Relaxed crystal structures

CsGaSe2 (I-4m2), relaxed in r2SCAN+rVV10:
{"group": "I-4m2", "cell": {"a": 3.94, "c": 14.974}, "sites": [["Cs", "2a", 0, 0, 0], ["Ga", "2c", 0, 0.5, 0.25], ["Se", "4e", 0, 0, 0.3461]]}

CsGa4As3Se2 (P-4m2), relaxed in r2SCAN+rVV10:
{"group": "P-4m2", "cell": {"a": 3.984, "c": 15.876}, "sites": [["Cs", "1a", 0, 0, 0], ["Se", "2f", 0.5, 0.5, 0.1437], ["Ga", "2g", 0, 0.5, 0.7662], ["As", "2e", 0, 0, 0.3222], ["Ga", "2g", 0, 0.5, 0.411], ["As", "1c", 0.5, 0.5, 0.5]]}

CsGa4As3S2 (P-4m2), relaxed in r2SCAN+rVV10:
{"group": "P-4m2", "cell": {"a": 3.925, "c": 15.579}, "sites": [["Cs", "1a", 0, 0, 0], ["S", "2f", 0.5, 0.5, 0.1417], ["Ga", "2g", 0, 0.5, 0.7744], ["As", "2e", 0, 0, 0.3166], ["Ga", "2g", 0, 0.5, 0.4081], ["As", "1c", 0.5, 0.5, 0.5]]}

CsGa3As2Se2 (I-4m2), relaxed in r2SCAN+rVV10:
{"group": "I-4m2", "cell": {"a": 3.982, "c": 26.099}, "sites": [["Cs", "2a", 0, 0, 0], ["Se", "4e", 0, 0, 0.4127], ["Ga", "4f", 0, 0.5, 0.8578], ["As", "4e", 0, 0, 0.196], ["Ga", "2c", 0, 0.5, 0.25]]}

CsGa3As2S2 (I-4m2), relaxed in r2SCAN+rVV10:
{"group": "I-4m2", "cell": {"a": 3.906, "c": 25.525}, "sites": [["Cs", "2a", 0, 0, 0], ["S", "4e", 0, 0, 0.4133], ["Ga", "4f", 0, 0.5, 0.8618], ["As", "4e", 0, 0, 0.1939], ["Ga", "2c", 0, 0.5, 0.25]]}

CsIn3As2Se2 (I-4m2), relaxed in r2SCAN+rVV10:
{"group": "I-4m2", "cell": {"a": 4.234, "c": 27.235}, "sites": [["Cs", "2a", 0, 0, 0], ["Se", "4e", 0, 0, 0.4205], ["In", "4f", 0, 0.5, 0.8631], ["As", "4e", 0, 0, 0.1934], ["In", "2c", 0, 0.5, 0.25]]}

CsGa4As3Se2 (P-4m2), relaxed in r2SCAN:
{"group": "P-4m2", "cell": {"a": 4.003, "c": 15.988}, "sites": [["Cs", "1a", 0, 0, 0], ["Se", "2f", 0.5, 0.5, 0.1453], ["Ga", "2g", 0, 0.5, 0.7651], ["As", "2e", 0, 0, 0.3229], ["Ga", "2g", 0, 0.5, 0.4113], ["As", "1c", 0.5, 0.5, 0.5]]}
